Relaxed structures from a DFT study of these cases:
- an In vacancy with added H near the interface of amorphous Al2O3 on bixbyite In2O3(001)
- an In vacancy near the interface of amorphous Al2O3 on bixbyite In2O3(001)

They can include metastable forms and reference structures, such as a clean host or a free molecule. Learned potentials proposed many of the starting structures, and made any amorphous part.

A periodic cell (Al44In47O138, charge +4, net moment 1 μB), relaxed in r2SCAN:
229
Lattice="10.1571 0 0 0 10.1571 0 0 0 26.5713" pbc="T T T"
O 9.656 3.231 0.006
O 2.027 4.409 0.029
O 6.698 4.133 0.069
O 3.937 9.362 0.295
In 0.085 4.972 1.029
In 2.673 7.77 0.972
In 0.221 9.787 1.07
In 2.757 2.648 1.236
In 7.948 2.702 1.175
In 5.344 5.407 1.191
In 7.633 7.731 1.184
In 5.31 0.492 1.27
O 1.269 6.374 2.039
O 9.341 1.221 2.076
O 4.234 3.959 2.136
O 6.355 9.079 2.154
O 4.027 6.747 2.296
O 1.743 9.126 2.409
O 1.41 3.624 2.529
O 8.816 4.147 2.492
O 6.797 6.287 2.51
O 9.12 8.619 2.483
O 3.718 1.254 2.552
O 6.558 1.711 2.584
In 7.876 0.104 3.346
In 2.716 5.197 3.277
In 4.981 2.636 3.737
In 10.051 2.678 3.662
In 0.531 7.72 3.652
In 5.558 7.711 3.667
In 2.716 0.1 4.007
In 7.831 5.206 4.064
O 4.057 8.679 4.741
O 1.422 1.699 4.771
O 6.504 3.636 4.797
O 3.713 4.098 4.826
O 1.777 6.325 4.809
O 9.161 6.785 4.84
O 6.833 9.171 4.85
O 8.819 1.263 4.858
O 9.261 4.012 5.248
O 6.381 6.413 5.239
O 1.299 9.079 5.208
O 4.175 1.293 5.253
In 0.229 0.513 6.195
In 2.773 2.667 6.185
In 7.853 2.657 6.222
In 5.25 4.856 6.178
In 0.229 5.54 6.207
In 2.75 7.726 6.182
In 7.794 7.787 6.198
In 5.285 9.939 6.218
O 1.361 4.016 7.124
O 9.217 9.172 7.137
O 6.432 1.32 7.184
O 4.166 6.395 7.183
O 1.821 1.204 7.518
O 6.843 4.091 7.489
O 3.692 9.165 7.526
O 4.127 3.605 7.593
O 1.406 6.774 7.586
O 6.464 8.716 7.643
O 9.205 1.757 7.705
O 8.795 6.425 7.653
In 7.816 0.142 8.439
In 2.775 5.183 8.431
In 10.091 7.881 8.591
In 0.723 2.64 8.72
In 5.616 2.633 8.753
In 4.873 7.792 8.756
In 7.51 5.373 8.93
In 2.73 0.11 9.107
O 1.957 3.915 9.832
O 4.086 1.668 9.899
O 9.423 4.926 9.917
O 3.727 6.351 9.949
O 6.471 6.883 9.902
O 1.357 8.695 9.866
O 8.763 8.979 9.928
O 6.886 1.264 9.973
O 9.304 3.603 9.963
O 6.423 4.067 10.245
O 1.291 1.263 10.344
O 4.1 9.105 10.335
In 2.716 2.664 11.291
In 5.272 5.57 11.325
In 2.684 7.743 11.301
In 0.14 9.935 11.323
In 5.163 0.52 11.354
In 7.734 2.719 11.377
In 7.627 7.88 11.393
O 4.152 4.013 12.179
O 9.135 1.27 12.341
O 1.292 6.433 12.334
O 6.225 9.148 12.303
O 6.869 6.336 12.607
O 6.354 1.794 12.654
O 4.093 6.859 12.683
O 9.094 8.684 12.68
O 1.696 9.191 12.651
O 3.583 1.314 12.848
O 8.666 3.95 12.76
O 1.458 3.475 12.937
In 2.72 5.298 13.343
In 7.63 0.149 13.478
In 0.477 7.687 13.765
In 4.87 2.727 13.903
In 9.884 2.653 13.929
In 5.456 7.746 14.004
In 7.841 5.227 14.164
In 2.529 0.074 14.279
O 3.71 4.227 14.806
O 7.039 8.864 14.845
O 8.986 6.93 15.031
O 4.122 9.072 15.045
O 1.036 1.396 15.099
O 6.6 3.569 15.118
O 8.647 1.114 15.213
O 5.829 1.186 15.198
O 2.154 6.346 15.239
O 6.111 6.144 15.251
O 9.197 4.018 15.421
O 1.034 8.89 15.454
Al 7.235 2.035 15.806
Al 7.985 8.088 16.027
Al 4.736 0.183 16.121
Al 10.11 0.196 16.108
O 3.336 1.242 16.303
Al 5.991 4.765 16.294
Al 2.977 4.967 16.276
O 1.543 3.872 16.394
Al 1.575 7.345 16.622
Al 1.876 2.121 16.738
Al 10.134 4.658 16.723
O 10.119 6.455 16.949
O 9.067 9.131 16.983
O 4.551 4.194 17.139
O 7.431 4.897 17.417
O 7.008 7.622 17.381
O 0.594 1.116 17.559
O 7.269 2.11 17.567
O 5.549 9.935 17.602
O 2.683 6.126 17.682
O 1.318 8.492 18.016
O 9.744 4.011 18.404
Al 7.545 6.339 18.42
O 2.372 2.868 18.523
Al 7.964 3.497 18.468
Al 9.739 8.367 18.478
Al 4.103 3.27 18.572
Al 5.836 8.361 18.588
Al 6.468 0.876 18.717
O 4.099 8.043 18.91
Al 0.741 0.836 19.316
Al 2.543 8.776 19.256
O 4.961 1.88 19.368
Al 3.423 6.328 19.36
O 6.178 6.66 19.439
O 8.875 7.033 19.437
Al 1.07 3.673 19.474
O 6.806 9.467 19.609
O 2.43 0.309 19.729
O 6.885 4.011 19.743
O 4.194 4.634 19.681
O 9.709 9.683 19.695
O 7.666 1.535 20.019
O 2.06 7.366 20.193
O 0.276 2.277 20.264
O 1.824 4.843 20.599
Al 5.87 5.373 20.623
Al 8.174 9.971 20.701
Al 3.91 1.065 20.751
Al 6.476 2.64 20.915
O 4.264 6.337 21.213
Al 8.436 6.858 21.247
O 3.055 2.482 21.522
Al 3.617 4.287 21.483
Al 1.456 6.385 21.506
O 5.533 1.257 21.71
Al 9.297 2.371 21.685
O 5.405 3.982 21.793
O 7.171 5.797 21.827
O 7.878 8.466 21.805
O 3.695 9.525 21.753
O 9.915 6.178 21.993
O 9.111 0.638 22.083
O 7.769 3.08 22.081
Al 3.939 7.767 22.178
O 0.208 3.441 22.667
O 2.316 7.337 22.785
Al 1.898 2.838 22.934
O 1.464 0.989 23.028
Al 6.828 4.274 23.088
O 2.805 4.488 23.069
Al 2.915 0.009 23.192
Al 6.967 8.36 23.341
Al 10.114 0.097 23.424
Al 5.71 1.201 23.446
Al 9.856 5.016 23.424
O 5.213 7.86 23.472
O 0.055 8.582 23.957
O 6.889 10.06 24.002
O 4.098 0.916 24.122
O 6.182 2.738 24.128
O 8.303 4.728 24.169
O 5.883 5.373 24.281
O 0.865 5.852 24.502
O 7.856 7.356 24.469
Al 1.699 7.657 24.503
O 2.541 9.263 24.615
O 9.477 1.057 24.831
O 1.721 3.071 24.764
Al 2.522 4.879 24.849
Al 4.923 6.745 24.885
O 3.184 6.675 25.285
Al 7.891 0.408 25.395
Al 7.415 5.72 25.387
Al 9.381 7.794 25.393
Al 0.484 2.178 25.629
O 4.29 4.387 25.564
Al 3.263 0.388 25.731
Al 5.53 3.029 25.724
O 6.028 6.831 26.327
O 0.883 8.033 26.289
O 8.566 9.186 26.334
O 6.865 1.372 26.422
O 4.272 1.889 26.474
O 8.796 6.344 26.547
O 1.624 1.078 26.557

A periodic cell (Al44In47O138, net moment 3 μB), relaxed in r2SCAN:
229
Lattice="10.1571 0 0 0 10.1571 0 0 0 26.5713" pbc="T T T"
O 6.693 4.112 0.053
O 2.114 4.519 0.147
O 3.901 9.339 0.313
In 0.185 4.931 1.009
In 2.631 7.716 0.975
In 0.215 9.787 1.07
In 7.953 2.701 1.166
In 2.756 2.758 1.185
In 5.311 5.401 1.177
In 7.632 7.707 1.181
In 5.263 0.491 1.294
O 9.325 1.218 2.06
O 1.214 6.404 2.108
O 6.335 9.066 2.129
O 4.264 3.963 2.18
O 4.005 6.741 2.3
O 1.728 9.13 2.402
O 3.669 1.294 2.535
O 8.817 4.147 2.464
O 6.771 6.28 2.489
O 9.098 8.633 2.464
O 6.528 1.708 2.579
O 1.402 3.619 2.582
In 7.851 0.106 3.345
In 2.691 5.205 3.311
In 10.027 2.678 3.683
In 0.505 7.734 3.668
In 5.534 7.715 3.672
In 4.949 2.646 3.765
In 2.682 0.13 4.004
In 7.814 5.204 4.046
O 4.023 8.695 4.729
O 8.785 1.269 4.836
O 1.389 1.702 4.8
O 6.484 3.649 4.795
O 1.758 6.344 4.843
O 9.121 6.794 4.786
O 6.807 9.163 4.838
O 3.689 4.111 4.862
O 9.238 4.024 5.231
O 6.348 6.414 5.213
O 1.275 9.099 5.201
O 4.126 1.307 5.257
In 0.196 0.5 6.236
In 2.716 2.688 6.241
In 7.821 2.692 6.243
In 5.25 4.878 6.233
In 0.185 5.57 6.225
In 2.71 7.757 6.219
In 7.774 7.76 6.221
In 5.255 9.954 6.218
O 1.303 4.045 7.146
O 6.375 1.353 7.159
O 4.135 6.427 7.182
O 9.208 9.11 7.151
O 6.826 4.128 7.525
O 8.763 6.353 7.543
O 3.667 9.2 7.529
O 1.748 1.274 7.57
O 9.167 1.706 7.609
O 4.087 3.637 7.617
O 1.375 6.807 7.618
O 6.435 8.741 7.615
In 7.789 0.173 8.402
In 2.728 5.217 8.442
In 10.006 7.798 8.721
In 5.614 2.702 8.781
In 0.518 2.759 8.811
In 4.887 7.799 8.766
In 2.694 0.173 9.112
In 7.805 5.21 9.095
O 9.013 3.609 9.71
O 6.471 6.835 9.832
O 6.835 1.279 9.934
O 4.055 1.724 9.911
O 1.884 3.998 9.863
O 1.345 8.76 9.862
O 8.734 9.176 9.923
O 3.686 6.397 9.95
O 6.351 4.075 10.304
O 9.151 6.521 10.285
O 4.095 9.153 10.32
O 1.265 1.343 10.357
In 5.215 0.558 11.305
In 2.683 2.725 11.288
In 7.88 2.776 11.278
In 5.272 5.623 11.288
In 2.659 7.8 11.297
In 7.709 7.819 11.324
In 0.128 9.996 11.305
O 4.117 4.079 12.182
O 6.274 9.16 12.239
O 9.193 1.345 12.376
O 1.304 6.489 12.376
O 6.426 1.846 12.595
O 6.816 6.38 12.624
O 1.68 9.242 12.646
O 4.078 6.922 12.675
O 9.086 8.774 12.654
O 8.693 4 12.795
O 3.6 1.379 12.852
O 1.493 3.53 12.992
In 7.67 0.174 13.414
In 2.737 5.356 13.376
In 4.942 2.812 13.808
In 0.405 7.727 13.775
In 5.506 7.796 13.94
In 9.903 2.734 13.974
In 7.915 5.332 14.164
In 2.525 0.119 14.252
O 3.911 4.393 14.832
O 8.938 7.001 14.923
O 6.972 9.01 14.876
O 4.127 9.125 15.015
O 1.056 1.452 15.13
O 6.7 3.62 15.081
O 8.663 1.155 15.219
O 5.787 1.313 15.177
O 6.14 6.232 15.284
O 2.109 6.322 15.277
O 1.088 8.934 15.441
O 9.331 4.166 15.469
Al 7.24 2.059 15.784
Al 7.971 8.096 15.931
Al 4.741 0.249 16.067
Al 10.122 0.199 16.108
Al 5.957 4.776 16.205
Al 3.078 5.021 16.294
O 3.338 1.266 16.364
O 1.644 3.945 16.491
Al 1.693 7.405 16.645
Al 1.878 2.147 16.768
Al 0.086 4.827 16.79
O 9.102 9.082 16.929
O 4.612 4.132 17.169
O 0.176 6.556 17.286
O 7.409 4.917 17.377
O 7.007 7.677 17.358
O 5.614 10.027 17.526
O 0.575 1.131 17.561
O 7.315 2.127 17.559
O 3.034 6.291 17.606
O 1.418 8.606 17.997
Al 9.822 8.129 18.332
Al 7.99 3.555 18.402
O 9.765 4.014 18.414
Al 7.408 6.342 18.376
Al 5.838 8.48 18.462
O 2.385 2.818 18.564
Al 4.108 3.236 18.583
Al 6.521 0.898 18.7
O 4.172 8.252 18.98
O 5.899 6.508 19.244
Al 0.706 0.72 19.285
Al 3.799 6.431 19.283
Al 2.552 8.768 19.302
O 4.992 1.857 19.395
O 8.72 6.963 19.433
Al 1.057 3.594 19.49
O 6.806 9.449 19.571
O 9.713 9.517 19.636
O 6.896 3.951 19.721
O 4.17 4.585 19.718
O 2.402 0.291 19.792
O 7.69 1.469 20.044
O 2.168 7.263 20.126
O 0.247 2.179 20.233
Al 5.86 5.284 20.602
Al 8.202 9.874 20.648
O 1.779 4.715 20.667
Al 3.901 1.016 20.759
Al 6.462 2.575 20.898
O 4.348 6.341 21.213
Al 8.448 6.81 21.229
Al 1.498 6.317 21.44
O 3.061 2.423 21.543
Al 3.581 4.225 21.485
Al 9.259 2.29 21.635
O 5.525 1.203 21.72
O 5.398 3.926 21.787
O 7.171 5.749 21.751
O 7.851 8.409 21.79
O 3.701 9.484 21.768
O 9.94 6.152 21.954
O 9.107 0.552 22.053
O 7.744 3.013 22.079
Al 3.946 7.732 22.181
O 0.168 3.377 22.62
O 2.308 7.297 22.743
Al 1.866 2.789 22.915
O 1.448 0.911 22.969
Al 6.818 4.22 23.078
O 2.799 4.451 23.083
Al 2.901 10.124 23.194
Al 6.957 8.325 23.339
Al 10.111 0.042 23.405
Al 9.865 4.966 23.379
Al 5.695 1.158 23.453
O 5.21 7.822 23.481
O 0.05 8.528 23.943
O 6.886 10.026 24.001
O 4.09 0.861 24.131
O 6.162 2.699 24.129
O 8.306 4.7 24.126
O 5.905 5.334 24.248
O 7.859 7.322 24.45
O 0.842 5.797 24.492
Al 1.706 7.59 24.482
O 2.519 9.223 24.611
O 1.727 2.973 24.689
O 9.475 1.02 24.805
Al 2.458 4.758 24.937
Al 4.9 6.659 24.864
O 3.171 6.651 25.25
Al 7.893 0.382 25.394
Al 7.416 5.688 25.366
Al 9.383 7.749 25.388
Al 0.495 2.153 25.601
O 4.279 4.369 25.591
Al 3.232 0.356 25.743
Al 5.521 3.005 25.73
O 6.015 6.794 26.298
O 0.874 7.987 26.278
O 8.565 9.154 26.315
O 6.87 1.349 26.419
O 1.609 1.046 26.542
O 4.267 1.865 26.468
O 9.659 3.206 26.546
O 8.788 6.315 26.532

A periodic cell (Al44In47O138, charge -1, net moment 2 μB), relaxed in r2SCAN:
229
Lattice="10.1571 0 0 0 10.1571 0 0 0 26.5713" pbc="T T T"
O 6.584 4.027 0.091
O 1.962 4.523 0.174
O 3.886 9.407 0.308
In 2.659 7.714 0.903
In 0.105 4.94 1.013
In 7.894 2.669 1.124
In 7.608 7.71 1.132
In 0.219 9.785 1.062
In 5.283 0.524 1.234
In 2.725 2.795 1.16
In 5.323 5.395 1.173
O 9.327 1.208 2.085
O 1.192 6.413 2.108
O 6.323 9.067 2.116
O 4.223 3.994 2.183
O 4.006 6.76 2.276
O 1.736 9.123 2.388
O 3.669 1.316 2.502
O 8.776 4.123 2.462
O 6.781 6.29 2.491
O 9.082 8.617 2.461
O 6.524 1.704 2.599
O 1.392 3.615 2.614
In 7.846 0.1 3.314
In 2.669 5.223 3.264
In 10.009 2.668 3.648
In 0.503 7.737 3.643
In 5.526 7.722 3.632
In 4.944 2.654 3.716
In 2.69 0.126 3.951
In 7.812 5.206 4.034
O 4.032 8.702 4.728
O 1.389 1.696 4.781
O 6.476 3.647 4.794
O 3.682 4.122 4.84
O 1.764 6.338 4.84
O 9.132 6.794 4.835
O 6.804 9.182 4.835
O 8.78 1.26 4.861
O 4.145 1.308 5.233
O 9.232 4.022 5.243
O 6.352 6.426 5.218
O 1.278 9.094 5.197
In 0.208 0.521 6.191
In 2.745 2.684 6.171
In 7.823 2.669 6.216
In 5.224 4.873 6.17
In 0.208 5.556 6.2
In 2.728 7.75 6.178
In 7.765 7.798 6.184
In 5.258 9.956 6.202
O 1.336 4.033 7.123
O 9.193 9.185 7.133
O 6.395 1.339 7.191
O 4.151 6.417 7.194
O 1.806 1.221 7.523
O 6.818 4.106 7.492
O 3.67 9.192 7.532
O 4.104 3.618 7.595
O 8.775 6.439 7.647
O 1.39 6.792 7.6
O 6.44 8.735 7.634
O 9.185 1.778 7.707
In 7.789 0.167 8.439
In 2.759 5.204 8.44
In 10.073 7.903 8.598
In 0.714 2.662 8.722
In 5.583 2.659 8.779
In 4.847 7.819 8.765
In 7.48 5.403 8.927
In 2.721 0.148 9.128
O 1.96 3.924 9.827
O 4.051 1.71 9.943
O 9.411 4.956 9.91
O 6.447 6.918 9.901
O 1.343 8.727 9.874
O 8.74 9.01 9.919
O 6.873 1.303 9.98
O 9.29 3.632 9.959
O 3.703 6.379 9.968
O 1.269 1.294 10.345
O 6.41 4.102 10.255
O 4.084 9.13 10.352
In 2.656 7.772 11.341
In 0.123 9.977 11.326
In 5.142 0.555 11.381
In 2.632 2.708 11.385
In 7.735 2.763 11.403
In 5.248 5.607 11.351
In 7.614 7.908 11.395
O 4.178 4.026 12.194
O 9.16 1.341 12.347
O 6.221 9.18 12.305
O 1.268 6.495 12.358
O 6.836 6.379 12.607
O 6.37 1.812 12.665
O 4.053 6.874 12.721
O 9.073 8.761 12.661
O 1.669 9.245 12.659
O 8.634 3.999 12.78
O 3.634 1.301 12.873
O 1.595 3.468 13.038
In 2.649 5.261 13.376
In 7.662 0.185 13.474
In 0.42 7.707 13.802
In 4.884 2.792 13.876
In 10.005 2.805 13.893
In 5.454 7.777 14.001
In 7.914 5.316 14.184
In 2.505 0.122 14.284
O 3.989 4.474 14.855
O 8.936 6.999 14.918
O 6.954 8.987 14.889
O 1.025 1.437 15.143
O 6.694 3.609 15.088
O 4.103 9.102 15.058
O 8.649 1.138 15.22
O 5.784 1.301 15.209
O 6.177 6.233 15.287
O 2.077 6.31 15.27
O 9.353 4.171 15.435
O 1.084 8.927 15.451
Al 7.247 2.058 15.793
Al 7.967 8.08 15.938
Al 4.733 0.236 16.09
Al 10.103 0.204 16.111
Al 5.92 4.765 16.187
O 3.327 1.266 16.334
Al 3.078 5.021 16.299
O 1.651 3.937 16.473
Al 1.693 7.398 16.653
Al 1.863 2.14 16.767
Al 0.093 4.823 16.775
O 9.098 9.073 16.929
O 4.604 4.109 17.181
O 0.177 6.549 17.28
O 7.4 4.907 17.364
O 7.006 7.668 17.361
O 5.609 10.013 17.54
O 0.57 1.119 17.569
O 7.324 2.111 17.562
O 3.041 6.292 17.597
O 1.42 8.599 18.004
Al 9.823 8.126 18.337
Al 7.989 3.549 18.392
O 9.768 4.006 18.392
Al 7.413 6.329 18.373
Al 5.841 8.462 18.476
O 2.381 2.811 18.553
Al 4.105 3.225 18.6
Al 6.522 0.886 18.71
O 4.17 8.243 18.974
O 5.903 6.501 19.236
Al 0.706 0.711 19.293
Al 3.797 6.426 19.294
Al 2.555 8.763 19.313
O 4.985 1.837 19.393
O 8.731 6.965 19.418
Al 1.058 3.593 19.486
O 6.807 9.435 19.575
O 9.711 9.509 19.639
O 6.893 3.928 19.706
O 4.175 4.582 19.718
O 2.402 0.285 19.799
O 7.685 1.452 20.046
O 2.174 7.251 20.117
O 0.245 2.176 20.219
O 1.789 4.716 20.644
Al 5.88 5.277 20.599
Al 8.196 9.864 20.663
Al 3.92 1.01 20.772
Al 6.478 2.57 20.91
O 4.359 6.342 21.207
Al 8.48 6.822 21.224
Al 1.538 6.312 21.45
O 3.081 2.429 21.536
Al 3.605 4.225 21.493
Al 9.288 2.282 21.641
O 5.539 1.209 21.734
O 7.236 5.717 21.684
O 5.423 3.926 21.782
O 7.835 8.4 21.793
O 3.725 9.48 21.767
O 9.978 6.17 21.941
O 9.127 0.544 22.045
O 7.767 2.99 22.082
Al 3.987 7.723 22.218
O 0.199 3.387 22.585
O 2.34 7.307 22.746
O 1.461 0.929 22.936
Al 1.885 2.802 22.916
Al 6.894 4.23 23.07
O 2.789 4.471 23.072
Al 2.913 10.139 23.182
Al 10.139 0.043 23.397
Al 9.929 4.978 23.36
Al 6.915 8.295 23.352
Al 5.708 1.173 23.477
O 5.196 7.756 23.522
O 0.094 8.533 23.919
O 6.879 10.014 23.992
O 4.084 0.898 24.11
O 6.153 2.721 24.149
O 8.403 4.682 24.119
O 6.093 5.391 24.139
O 7.936 7.36 24.415
O 0.863 5.835 24.485
Al 1.734 7.633 24.477
O 2.499 9.283 24.61
O 1.705 2.991 24.687
O 9.481 1.008 24.786
Al 4.843 6.363 24.898
Al 2.419 4.778 25.012
Al 7.474 5.769 25.251
O 3.135 6.762 25.329
Al 7.913 0.326 25.383
Al 9.437 7.748 25.374
O 4.212 4.592 25.544
Al 0.466 2.17 25.603
Al 5.334 3.225 25.619
Al 3.222 0.413 25.731
O 6.048 6.744 26.267
O 0.878 8.022 26.28
O 8.607 9.119 26.302
O 4.245 1.953 26.415
O 1.592 1.077 26.542
O 6.932 1.174 26.502
O 9.595 3.178 26.548
O 8.799 6.312 26.506

A periodic cell (Al44In47O138, charge -3), relaxed in r2SCAN:
229
Lattice="10.1571 0 0 0 10.1571 0 0 0 26.5713" pbc="T T T"
O 6.542 4.009 0.119
O 1.932 4.487 0.165
O 3.867 9.409 0.32
In 2.64 7.713 0.929
In 0.092 4.921 1.045
In 7.871 2.662 1.146
In 0.2 9.792 1.077
In 2.706 2.794 1.197
In 5.313 5.397 1.206
In 7.597 7.712 1.151
In 5.257 0.528 1.263
O 9.304 1.213 2.072
O 1.192 6.41 2.104
O 6.303 9.066 2.118
O 4.199 3.996 2.204
O 3.994 6.759 2.293
O 9.072 8.631 2.446
O 1.722 9.131 2.389
O 3.642 1.32 2.52
O 8.748 4.125 2.458
O 6.767 6.295 2.492
O 6.486 1.706 2.612
O 1.359 3.624 2.628
In 7.825 0.102 3.342
In 2.656 5.22 3.321
In 9.985 2.662 3.693
In 0.491 7.737 3.653
In 5.514 7.73 3.673
In 4.916 2.665 3.775
In 2.667 0.139 3.994
In 7.792 5.21 4.055
O 9.099 6.803 4.75
O 4 8.706 4.731
O 8.752 1.265 4.837
O 1.369 1.696 4.805
O 6.46 3.661 4.804
O 1.739 6.359 4.848
O 6.786 9.164 4.834
O 3.667 4.124 4.877
O 9.22 4.028 5.221
O 6.319 6.423 5.207
O 1.257 9.104 5.184
O 4.105 1.311 5.251
In 0.181 0.488 6.244
In 0.164 5.582 6.229
In 2.682 7.774 6.237
In 7.763 7.763 6.229
In 5.244 9.969 6.23
In 2.697 2.694 6.254
In 7.807 2.717 6.271
In 5.242 4.89 6.263
O 1.285 4.052 7.142
O 6.356 1.375 7.155
O 4.108 6.44 7.181
O 9.198 9.095 7.152
O 8.733 6.324 7.473
O 3.654 9.219 7.531
O 1.746 1.273 7.573
O 9.171 1.703 7.575
O 4.072 3.645 7.623
O 6.816 4.153 7.55
O 1.349 6.82 7.62
O 6.421 8.759 7.609
In 7.783 0.203 8.407
In 2.696 5.23 8.459
In 5.604 2.741 8.822
In 0.524 2.755 8.831
In 4.864 7.808 8.776
In 9.96 7.774 8.784
In 2.701 0.199 9.144
In 7.867 5.245 9.152
O 8.967 3.517 9.649
O 6.402 6.847 9.819
O 6.8 1.299 9.924
O 4.043 1.754 9.95
O 1.902 3.979 9.865
O 1.357 8.771 9.858
O 8.757 9.303 9.925
O 3.646 6.401 9.958
O 9.141 6.537 10.238
O 6.369 4.098 10.324
O 4.092 9.16 10.327
O 1.285 1.36 10.371
In 7.781 7.787 11.246
In 5.231 0.554 11.312
In 7.9 2.784 11.283
In 5.285 5.653 11.288
In 2.649 7.795 11.309
In 0.14 10.015 11.291
In 2.655 2.753 11.38
O 4.197 4.086 12.221
O 6.331 9.154 12.203
O 9.253 1.368 12.382
O 1.345 6.51 12.415
O 6.486 1.823 12.599
O 6.843 6.4 12.611
O 9.109 8.781 12.643
O 1.693 9.277 12.644
O 4.085 6.922 12.688
O 8.698 3.999 12.784
O 3.713 1.321 12.854
O 1.71 3.475 13.131
In 7.731 0.175 13.391
In 2.738 5.307 13.395
In 5 2.814 13.771
In 0.418 7.746 13.755
In 10.061 2.821 13.873
In 5.553 7.818 13.875
In 7.963 5.333 14.131
In 2.557 0.138 14.231
O 4.168 4.584 14.917
O 8.98 6.996 14.918
O 6.985 9.038 14.862
O 6.738 3.647 15.041
O 4.155 9.147 15.014
O 1.077 1.415 15.145
O 8.687 1.136 15.221
O 5.812 1.366 15.2
O 2.124 6.28 15.306
O 6.285 6.331 15.296
O 9.377 4.138 15.459
O 1.119 8.906 15.451
Al 7.301 2.096 15.756
Al 7.928 8.042 15.895
Al 5.826 4.803 16.034
Al 10.112 0.188 16.084
Al 4.77 0.278 16.051
Al 3.111 5.037 16.325
O 3.377 1.29 16.401
O 1.697 3.93 16.487
Al 1.695 7.416 16.624
Al 1.883 2.122 16.752
Al 0.126 4.82 16.764
O 9.099 9.043 16.898
O 4.632 4.129 17.209
O 7.386 4.931 17.338
O 0.206 6.541 17.289
O 6.991 7.711 17.374
O 7.357 2.128 17.549
O 5.627 10.059 17.524
O 0.579 1.107 17.558
O 3.07 6.308 17.625
O 1.417 8.598 18.008
Al 7.983 3.598 18.346
Al 7.369 6.339 18.341
Al 9.814 8.111 18.303
O 9.778 4.013 18.393
Al 5.835 8.523 18.448
O 2.387 2.799 18.577
Al 4.111 3.219 18.587
Al 6.553 0.917 18.689
O 4.188 8.27 18.992
O 5.877 6.479 19.24
Al 0.71 0.696 19.273
Al 3.849 6.431 19.289
Al 2.558 8.754 19.303
O 5.008 1.847 19.412
O 8.701 6.958 19.401
Al 1.056 3.584 19.478
O 6.801 9.461 19.573
O 9.706 9.499 19.631
O 6.907 3.916 19.707
O 4.176 4.564 19.734
O 2.405 0.274 19.806
O 7.705 1.451 20.068
O 2.196 7.258 20.137
O 0.25 2.159 20.212
Al 5.88 5.252 20.593
O 1.779 4.708 20.65
Al 8.197 9.854 20.654
Al 3.917 1.003 20.767
Al 6.465 2.558 20.902
O 4.363 6.33 21.223
Al 8.464 6.811 21.2
Al 1.534 6.309 21.443
O 3.075 2.416 21.544
Al 3.595 4.217 21.488
Al 9.253 2.264 21.601
O 5.53 1.199 21.743
O 7.23 5.705 21.687
O 5.417 3.914 21.79
O 7.82 8.389 21.785
O 3.721 9.475 21.783
O 9.968 6.171 21.931
O 9.119 0.53 22.046
O 7.745 2.972 22.097
Al 3.974 7.714 22.217
O 0.17 3.376 22.562
O 2.33 7.295 22.758
O 1.45 0.919 22.939
Al 1.857 2.793 22.898
Al 6.878 4.222 23.073
O 2.771 4.457 23.068
Al 2.907 10.138 23.19
Al 9.914 4.97 23.345
Al 6.9 8.292 23.346
Al 10.126 0.042 23.401
Al 5.697 1.173 23.483
O 5.183 7.751 23.526
O 0.081 8.531 23.926
O 6.867 10.011 23.994
O 4.076 0.895 24.125
O 8.391 4.686 24.118
O 6.082 5.387 24.144
O 6.136 2.717 24.166
O 7.921 7.366 24.415
O 0.852 5.821 24.477
Al 1.723 7.628 24.489
O 2.486 9.283 24.617
O 1.671 2.98 24.67
O 9.463 1.004 24.791
Al 4.823 6.346 24.908
Al 2.393 4.754 25.006
Al 7.463 5.78 25.248
O 3.12 6.763 25.348
Al 7.894 0.326 25.391
Al 9.421 7.752 25.383
O 4.185 4.58 25.525
Al 0.443 2.173 25.611
Al 5.308 3.216 25.634
Al 3.203 0.413 25.744
O 6.03 6.729 26.272
O 0.864 8.019 26.282
O 8.588 9.118 26.303
O 4.216 1.951 26.429
O 1.57 1.078 26.546
O 6.907 1.168 26.509
O 9.561 3.181 26.543
O 8.783 6.315 26.508
